Relaxed surfaces of GaSi2S3ZnCu2P3 (P31)

Miller indices refer to the conventional cell with roughly a = 6.4 Å, c = 18.7 Å. A slab's termination, or an adsorbate's site, needn't be the most stable one. Unless it was free, the lattice is the bulk crystal's, which may come from another functional.

A (10-10) slab (12 Cu, 6 Ga, 18 P, 18 S, 12 Si and 6 Zn atoms), relaxed in r2SCAN with the first 24 atoms held:
72
Lattice="6.4162 0 0 0 18.5894 0 0 0 23.5336" pbc="T T F"
Si 5.367 0.013 10.83
S 5.382 2.162 10.825
Zn 3.172 2.931 10.832
P 3.129 5.323 10.82
Ga 5.372 6.187 10.837
S 5.383 8.432 10.838
Si 5.374 12.346 10.831
S 5.392 14.488 10.835
Zn 3.227 15.324 10.802
P 3.258 17.716 10.77
Zn 3.225 9.127 10.864
P 3.237 11.519 10.907
P 0.058 11.47 12.627
S 2.116 2.235 12.713
Cu 0.002 3.056 12.71
Si 2.127 6.15 12.709
S 2.114 8.291 12.722
Cu 0.021 9.252 12.67
Si 2.131 12.406 12.704
S 2.128 14.555 12.719
Cu 6.393 15.448 12.674
P 6.337 17.666 12.664
Ga 2.122 18.58 12.704
P 0.021 5.273 12.764
S 5.544 2.304 6.749
S 5.491 8.278 6.895
P 3.211 11.443 7.014
S 5.386 14.492 7.001
P 3.087 17.749 7.078
P 3.229 5.318 7.216
Ga 5.008 0.334 7.483
Si 5.068 6.407 7.624
Si 4.958 12.557 7.561
Cu 3.566 15.658 7.619
Cu 3.715 3.182 7.675
Cu 3.665 9.357 7.657
Cu 6.375 3.029 8.755
S 2.123 2.136 8.92
P 0.062 5.266 8.929
Si 2.149 6.202 8.937
Cu 6.297 9.231 8.868
Ga 2.146 12.386 8.883
Cu 6.348 15.477 8.888
Si 2.151 18.544 8.896
S 2.092 8.369 8.958
P 6.351 11.473 8.967
S 2.076 14.646 8.953
P 0.009 17.722 9.026
S 5.277 2.108 14.514
P 3.282 5.31 14.504
P 3.152 11.455 14.535
Ga 5.381 12.373 14.538
S 5.291 14.636 14.536
Si 5.388 18.554 14.521
Cu 3.165 3.083 14.555
Si 5.401 6.184 14.568
S 5.313 8.357 14.552
P 3.275 17.646 14.636
Cu 3.093 9.208 14.661
Cu 3.144 15.415 14.662
Zn 0.379 3.286 15.747
Zn 0.455 15.653 15.75
Si 1.907 0.197 15.906
Zn 0.44 9.409 15.893
Ga 1.869 6.404 16.006
Si 1.777 12.47 15.955
P 0.006 17.83 16.399
S 2.25 2.146 16.52
P 6.269 5.402 16.48
P 6.35 11.563 16.57
S 2.224 14.417 16.563
S 2.31 8.434 16.708

A (10-10) slab (12 Cu, 6 Ga, 18 P, 18 S, 12 Si and 6 Zn atoms), relaxed in r2SCAN with the first 24 atoms held:
72
Lattice="6.4162 0 0 0 18.5894 0 0 0 23.5345" pbc="T T F"
S 5.327 2.095 10.796
Cu 3.235 3.056 10.804
P 3.259 5.273 10.783
Si 5.334 6.21 10.82
S 5.322 8.358 10.81
Cu 3.166 9.252 10.829
P 3.136 11.47 10.819
Ga 5.338 12.383 10.813
S 5.333 14.628 10.802
Si 5.332 18.543 10.814
Cu 3.223 15.449 10.876
P 3.229 17.666 10.908
P 0.05 17.716 12.627
Si 2.159 0.013 12.686
S 2.174 2.162 12.681
Zn 6.38 2.931 12.688
P 6.337 5.323 12.676
Ga 2.164 6.187 12.693
S 2.175 8.432 12.694
Zn 0.017 9.127 12.72
Si 2.166 12.346 12.687
S 2.184 14.488 12.692
Zn 0.019 15.324 12.658
P 0.029 11.519 12.763
S 5.507 8.463 6.827
S 5.496 14.443 6.949
S 5.395 2.092 6.998
P 3.053 5.442 7.008
P 3.176 17.74 6.967
P 3.192 11.612 7.145
Ga 5.066 6.421 7.518
Si 4.999 0.128 7.554
Si 5.119 12.519 7.627
Zn 3.534 3.3 7.672
Zn 3.668 9.408 7.733
Zn 3.687 15.634 7.762
Cu 6.347 3.068 8.926
Cu 6.365 9.197 8.855
P 0.098 11.434 8.915
Cu 6.316 15.44 8.908
P 6.371 17.675 8.943
S 2.066 2.242 8.989
P 0.041 5.305 9.033
Si 2.192 6.133 8.955
S 2.102 8.305 8.979
Si 2.18 12.401 8.998
S 2.088 14.558 9.001
Ga 2.179 18.582 8.985
P 3.25 11.517 14.497
P 3.125 17.664 14.513
S 5.295 2.266 14.582
P 3.247 5.279 14.635
Si 5.363 6.17 14.594
S 5.288 8.326 14.575
Cu 3.143 9.28 14.62
Si 5.364 12.379 14.614
S 5.336 14.56 14.581
Ga 5.336 18.584 14.635
Cu 3.138 3.038 14.709
Cu 3.107 15.419 14.721
Cu 0.459 3.264 15.824
Si 1.722 0.13 15.943
Si 1.861 6.481 15.915
Cu 0.392 9.401 15.865
Cu 0.498 15.537 15.901
Ga 1.822 12.699 16.032
P 0.041 5.375 16.359
P 6.312 11.509 16.397
P 6.384 17.626 16.488
S 2.196 2.04 16.572
S 2.263 8.375 16.593
S 2.363 14.664 16.758

A (0001) slab (6 Cu, 3 Ga, 9 P, 9 S, 6 Si and 3 Zn atoms), relaxed in r2SCAN with the first 18 atoms held:
36
Lattice="6.4162 0 0 -3.2081 5.5566 0 0 0 32.7293" pbc="T T F"
S 2.114 3.667 12.305
S 5.322 1.879 12.373
S -1.033 5.551 12.446
Zn 3.225 5.525 13.142
Cu 3.166 1.86 13.266
Cu 0.021 3.719 13.266
P 3.136 1.87 15.484
P 0.058 3.762 15.484
P 3.237 5.482 15.534
Si 2.166 0.002 16.361
Ga -1.078 1.876 16.397
Si 2.131 3.685 16.421
S -1.024 5.554 18.502
S -1.083 1.887 18.642
S 2.128 3.67 18.569
Zn 0.019 0.031 19.338
Cu 3.223 1.813 19.463
Cu -0.023 3.715 19.463
Cu -1.497 2.696 7.985
P 6.323 0.017 9.213
P 3.288 1.923 9.299
P 0.038 3.603 9.325
Si 2.19 3.734 10.152
Ga -1.113 5.525 10.173
Si -1.036 1.801 10.262
P 0.033 0.038 21.749
P 3.225 1.794 21.662
P -0.055 3.721 21.683
Si 2.172 0.014 22.597
Si 5.319 1.881 22.559
Ga 2.126 3.635 22.712
S 2.217 0.139 24.72
S 5.221 1.904 24.683
Cu 0.055 3.743 24.937
S 2.235 3.55 24.995
Zn 3.178 5.546 24.951

A (11-20) slab (24 Cu, 12 Ga, 36 P, 36 S, 24 Si and 12 Zn atoms), relaxed in r2SCAN with the first 72 atoms held:
144
Lattice="11.1132 0 0 0 18.5894 0 0 0 24.9162" pbc="T T F"
Si 7.425 0.013 10.29
S 3.667 2.095 10.278
S 7.435 2.162 10.279
S 11.108 2.235 10.34
Si 0.002 6.15 10.33
Si 3.685 6.21 10.295
Ga 7.433 6.187 10.294
S 11.11 8.291 10.348
S 3.67 8.358 10.292
S 7.443 8.432 10.29
Si 7.431 12.346 10.288
Si 0.003 12.406 10.324
Ga 3.685 12.383 10.287
S 7.449 14.488 10.283
S 0.008 14.555 10.338
S 3.676 14.628 10.28
Si 3.68 18.543 10.291
Ga 11.109 18.58 10.328
Cu 1.86 3.056 11.331
P 1.87 5.273 11.3
Cu 9.272 9.252 11.35
P 9.282 11.47 11.293
Zn 5.557 15.324 11.336
P 5.569 17.716 11.294
Zn 5.525 2.931 11.39
Cu 9.275 3.056 11.393
P 5.482 5.323 11.401
P 9.319 5.273 11.43
Zn 5.587 9.127 11.391
Cu 1.813 9.252 11.387
P 1.781 11.47 11.393
P 5.619 11.519 11.423
Cu 1.885 15.449 11.4
Cu 9.236 15.448 11.374
P 1.906 17.666 11.424
P 9.182 17.666 11.394
Si 1.869 0.013 13.498
S 9.223 2.095 13.486
S 1.879 2.162 13.487
S 5.551 2.235 13.548
Si 5.558 6.15 13.538
Ga 1.876 6.187 13.502
Si 9.242 6.21 13.503
S 1.887 8.432 13.498
S 9.227 8.358 13.5
Si 1.875 12.346 13.496
Si 5.559 12.406 13.532
Ga 9.241 12.383 13.495
S 1.893 14.488 13.491
S 5.565 14.555 13.546
S 9.232 14.628 13.488
Si 9.237 18.543 13.499
Ga 5.552 18.58 13.536
S 5.554 8.291 13.556
Cu 7.416 3.056 14.539
P 7.426 5.273 14.508
P 3.725 11.47 14.501
Zn 0.001 15.324 14.545
P 0.012 17.716 14.502
Zn 11.082 2.931 14.598
Cu 3.719 3.056 14.601
P 3.762 5.273 14.638
P 11.039 5.323 14.609
Zn 0.031 9.127 14.599
Cu 3.715 9.252 14.558
Cu 7.369 9.252 14.595
P 0.062 11.519 14.631
P 7.337 11.47 14.601
Cu 3.679 15.448 14.582
Cu 7.441 15.449 14.608
P 3.626 17.666 14.602
P 7.463 17.666 14.632
S 5.586 2.326 6.749
S 9.259 14.67 6.817
Si 1.906 0.083 6.927
Si 9.261 6.252 6.86
S 1.869 8.48 6.855
S 9.246 2.119 7.047
S 1.921 2.224 7.025
S 5.548 8.319 7.013
S 9.213 8.415 7.01
Si 1.865 12.435 7.017
S 5.577 14.584 7.033
S 1.932 14.554 7.061
Ga 5.539 0.322 7.51
Ga 9.24 12.629 7.541
Si 9.324 0.153 7.596
Ga 1.876 6.429 7.559
Si 5.653 6.373 7.599
Si 5.488 12.631 7.594
P 3.678 11.46 8.044
Cu 3.837 2.994 8.093
Cu 7.321 3.044 8.07
P 7.494 5.281 8.061
Zn 11.112 9.101 8.105
Cu 3.682 9.221 8.081
Cu 7.383 9.21 8.128
Zn 11.102 15.311 8.07
Cu 7.496 15.415 8.116
P 0.097 17.728 8.067
Zn 0.076 2.982 8.166
P 3.81 5.248 8.217
P 10.998 5.375 8.188
P 7.308 11.449 8.178
P 0.096 11.542 8.213
Cu 3.716 15.486 8.165
P 3.636 17.714 8.166
P 7.468 17.662 8.195
S 3.661 2.084 16.72
S 7.412 2.104 16.699
S 3.728 8.316 16.722
S 7.478 8.365 16.726
S 7.423 14.496 16.73
S 3.61 14.607 16.731
S 0.004 2.231 16.817
Ga 7.467 6.039 16.806
Si 0.041 6.062 16.788
Si 3.758 6.103 16.767
S 0.022 8.293 16.82
Si 0.007 12.257 16.799
Ga 3.65 12.259 16.815
Si 7.383 12.286 16.756
S 11.089 14.493 16.764
Si 3.66 18.474 16.75
Si 7.438 18.479 16.77
Ga 11.076 18.407 16.86
Cu 1.869 3.278 17.205
Cu 9.308 9.461 17.224
Zn 5.528 15.658 17.218
Cu 9.212 3.229 17.272
Zn 5.52 3.26 17.279
Cu 1.898 9.433 17.267
Zn 5.624 9.491 17.31
Cu 1.766 15.692 17.276
Cu 9.258 15.653 17.267
P 1.913 5.391 17.828
P 9.237 11.579 17.819
P 5.548 17.844 17.835
P 9.405 5.327 17.949
P 5.512 5.412 17.978
P 1.743 11.529 17.966
P 5.616 11.653 17.978
P 9.137 17.743 17.991
P 1.945 17.777 17.983

A (11-20) slab (24 Cu, 12 Ga, 36 P, 36 S, 24 Si and 12 Zn atoms), relaxed in r2SCAN with the first 72 atoms held:
144
Lattice="11.1132 0 0 0 18.5894 0 0 0 24.9162" pbc="T T F"
Si 7.425 0.013 10.29
S 3.667 2.095 10.278
S 7.435 2.162 10.279
S 11.108 2.235 10.34
Si 0.002 6.15 10.33
Si 3.685 6.21 10.295
Ga 7.433 6.187 10.294
S 11.11 8.291 10.348
S 3.67 8.358 10.292
S 7.443 8.432 10.29
Si 7.431 12.346 10.288
Si 0.003 12.406 10.324
Ga 3.685 12.383 10.287
S 7.449 14.488 10.283
S 0.008 14.555 10.338
S 3.676 14.628 10.28
Si 3.68 18.543 10.291
Ga 11.109 18.58 10.328
Cu 1.86 3.056 11.331
P 1.87 5.273 11.3
Cu 9.272 9.252 11.35
P 9.282 11.47 11.293
Zn 5.557 15.324 11.336
P 5.569 17.716 11.294
Zn 5.525 2.931 11.39
Cu 9.275 3.056 11.393
P 5.482 5.323 11.401
P 9.319 5.273 11.43
Zn 5.587 9.127 11.391
Cu 1.813 9.252 11.387
P 1.781 11.47 11.393
P 5.619 11.519 11.423
Cu 1.885 15.449 11.4
Cu 9.236 15.448 11.374
P 1.906 17.666 11.424
P 9.182 17.666 11.394
Si 1.869 0.013 13.498
S 9.223 2.095 13.486
S 1.879 2.162 13.487
S 5.551 2.235 13.548
Si 5.558 6.15 13.538
Ga 1.876 6.187 13.502
Si 9.242 6.21 13.503
S 1.887 8.432 13.498
S 9.227 8.358 13.5
Si 1.875 12.346 13.496
Si 5.559 12.406 13.532
Ga 9.241 12.383 13.495
S 1.893 14.488 13.491
S 5.565 14.555 13.546
S 9.232 14.628 13.488
Si 9.237 18.543 13.499
Ga 5.552 18.58 13.536
S 5.554 8.291 13.556
Cu 7.416 3.056 14.539
P 7.426 5.273 14.508
P 3.725 11.47 14.501
Zn 0.001 15.324 14.545
P 0.012 17.716 14.502
Zn 11.082 2.931 14.598
Cu 3.719 3.056 14.601
P 3.762 5.273 14.638
P 11.039 5.323 14.609
Zn 0.031 9.127 14.599
Cu 3.715 9.252 14.558
Cu 7.369 9.252 14.595
P 0.062 11.519 14.631
P 7.337 11.47 14.601
Cu 3.679 15.448 14.582
Cu 7.441 15.449 14.608
P 3.626 17.666 14.602
P 7.463 17.666 14.632
S 5.583 2.321 6.755
S 9.256 14.671 6.822
Si 1.903 0.083 6.941
Si 9.258 6.261 6.911
S 1.869 8.482 6.855
S 9.245 2.115 7.034
S 1.918 2.223 7.028
S 5.546 8.319 7.009
S 9.212 8.412 7.032
Si 1.866 12.429 6.989
S 1.925 14.555 7.025
S 5.57 14.584 7.037
Ga 5.535 0.317 7.515
Ga 9.244 12.626 7.537
Si 9.321 0.151 7.601
Ga 1.878 6.434 7.557
Si 5.646 6.369 7.582
Si 5.484 12.627 7.589
P 3.676 11.462 8.045
Cu 3.83 2.995 8.09
Cu 7.325 3.036 8.067
P 7.487 5.274 8.062
Zn 0.011 9.115 8.112
Cu 3.684 9.224 8.082
Cu 7.371 9.215 8.132
Zn 0 15.3 8.064
Cu 7.485 15.412 8.112
P 0.093 17.723 8.065
Zn 0.066 2.971 8.164
P 3.805 5.246 8.216
P 11.001 5.368 8.188
P 0.103 11.547 8.213
P 7.306 11.454 8.173
Cu 3.706 15.477 8.151
P 3.626 17.71 8.168
P 7.466 17.658 8.197
S 3.665 2.079 16.714
S 7.428 2.115 16.7
S 3.694 8.339 16.729
S 7.474 8.384 16.73
S 7.443 14.504 16.736
S 3.614 14.622 16.734
S 0.02 2.206 16.805
Si 0.003 6.043 16.794
Si 3.727 6.118 16.766
Ga 7.452 6.06 16.809
S 11.105 8.249 16.791
Si 0.02 12.243 16.805
Ga 3.662 12.288 16.813
Si 7.395 12.294 16.757
S 11.108 14.467 16.75
Si 3.67 18.475 16.752
Si 7.446 18.492 16.767
Ga 11.099 18.414 16.858
Cu 1.886 3.283 17.223
Cu 9.32 9.476 17.245
Zn 5.541 15.664 17.225
Cu 9.243 3.216 17.311
Zn 5.525 3.272 17.263
Cu 1.818 9.415 17.298
Zn 5.603 9.504 17.298
Cu 1.754 15.701 17.296
Cu 9.297 15.655 17.272
P 1.885 5.397 17.837
P 9.244 11.595 17.84
P 5.561 17.852 17.84
P 9.368 5.322 17.964
P 5.489 5.426 17.969
P 1.771 11.525 17.961
P 5.624 11.668 17.976
P 9.148 17.746 17.986
P 1.964 17.78 18

A (11-21) slab (24 Cu, 12 Ga, 36 P, 36 S, 24 Si and 12 Zn atoms), relaxed in r2SCAN with the first 59 atoms held:
144
Lattice="11.1132 0 0 -5.5566 18.8642 0 0 0 27.2593" pbc="T T F"
Zn 0.001 16.186 11.154
Cu -3.672 16.319 11.195
Cu 3.679 16.315 11.17
S -1.887 9.144 11.31
S 1.887 9.216 11.295
S 5.554 9.087 11.376
Si -1.871 7.027 11.678
Ga 1.876 7.004 11.681
Si 5.558 6.974 11.722
P 3.725 12.381 11.767
P 7.337 12.398 11.866
P 0.062 12.451 11.886
Cu 3.715 10.204 12.2
Cu 7.369 10.211 12.237
Zn 0.031 10.089 12.262
S 1.879 3.036 12.35
S 9.223 2.969 12.361
S 5.551 3.118 12.398
Si 1.869 0.92 12.727
Si 9.237 0.861 12.738
Ga 5.552 0.904 12.768
P 7.426 6.276 12.828
P -0.075 6.341 12.919
P 3.762 6.298 12.956
Cu 7.416 4.095 13.235
Zn -0.032 3.982 13.314
Cu 3.719 4.106 13.297
S -3.664 15.728 13.42
S 3.676 15.866 13.393
S 0.008 15.804 13.463
Si -3.682 13.619 13.789
Si 0.003 13.684 13.814
Ga 3.685 13.655 13.781
P 0.012 0.217 13.867
P 3.626 0.185 13.974
P 7.463 0.19 14.003
Zn 5.557 16.731 14.316
Cu -1.877 16.861 14.332
Cu 1.885 16.865 14.357
S -0.003 9.633 14.538
S 3.67 9.69 14.471
S 7.443 9.761 14.456
Ga 7.433 7.55 14.843
Si 3.685 7.573 14.839
Si 0.002 7.52 14.884
P -1.831 12.926 14.929
P 1.781 12.943 15.027
P 5.619 12.997 15.047
Zn 5.587 10.634 15.423
Cu -1.841 10.75 15.361
Cu 1.813 10.757 15.398
S 3.667 3.515 15.522
S 7.435 3.581 15.512
S -0.006 3.664 15.559
Ga -0.004 1.449 15.93
Si 3.68 1.407 15.899
Si 7.425 1.466 15.889
P 1.87 6.821 15.989
P 5.482 6.887 16.08
S -3.579 14.683 6.834
S 3.682 14.776 6.85
S 0.028 14.498 6.854
Si 7.436 12.457 7.097
S 7.411 8.66 7.897
Si -0.102 12.785 7.929
Ga 3.643 12.841 7.879
Cu -1.798 15.661 7.88
Cu 1.816 15.667 7.896
P -1.016 17.75 7.901
P 1.083 17.799 7.889
Zn 5.663 15.045 7.96
S -0.024 8.507 8.093
S 3.656 8.614 8.11
Si 3.698 6.498 8.417
P -1.936 11.803 8.574
P 1.738 11.795 8.74
P 5.674 11.96 8.683
S 0.003 2.582 8.881
Ga 7.423 6.766 8.942
Si 0.077 6.678 8.982
Zn 5.573 9.545 9.027
Cu -1.887 9.6 8.984
Cu 1.801 9.581 9.038
S 3.697 2.357 9.054
S 7.423 2.416 9.084
Si 3.833 0.325 9.612
Si 7.296 0.369 9.603
P 1.922 5.674 9.651
P 9.341 5.692 9.802
P 5.448 5.791 9.761
Ga -0.002 0.71 9.923
Cu 9.327 3.447 10.037
Cu 1.829 3.453 9.986
Zn 5.535 3.368 10.106
S -1.887 15.344 10.14
S 1.89 15.174 10.192
S 5.565 15.243 10.25
Ga -1.874 13.098 10.594
Si 1.876 13.064 10.668
Si 5.557 13.105 10.652
P -3.617 18.511 10.791
P 3.61 18.501 10.761
P 0.02 18.536 10.89
P -1.801 6.886 16.097
Cu 1.867 4.634 16.422
Cu 9.27 4.684 16.463
Zn 5.523 4.549 16.562
S 1.911 16.221 16.61
S -1.919 16.348 16.598
S 5.556 16.28 16.643
Zn 0.019 17.331 16.89
P 5.595 0.775 17.047
Si 1.845 14.053 17.035
P 9.183 0.745 17.078
Ga -1.877 14.067 17.083
Si 5.583 14.079 17.074
Cu -3.744 17.437 17.124
Cu 3.704 17.415 17.082
P 1.921 0.739 17.216
S 1.921 10.27 17.649
S 5.521 10.092 17.721
S -1.91 10.254 17.663
Zn 0.035 11.432 18.034
Cu 3.782 11.427 17.985
Cu 7.291 11.389 18.043
Si 5.52 7.928 18.13
Ga 1.895 8.008 18.117
Si -1.874 8.077 18.059
P 3.703 13.616 18.22
P -3.784 13.583 18.348
P 0.075 13.674 18.345
S 1.767 4.042 18.735
S 9.2 4.12 18.71
Si 1.091 2.037 18.828
Ga 6.644 2.05 18.902
S 5.549 4.016 18.91
Si 9.193 1.982 18.964
Cu 3.673 5.223 19.041
Cu 7.326 5.325 18.994
Zn -0.067 5.421 19.061
P 7.419 7.5 19.241
P 3.76 7.396 19.387
P -0.094 7.644 19.365
P -0.286 1.063 20.141
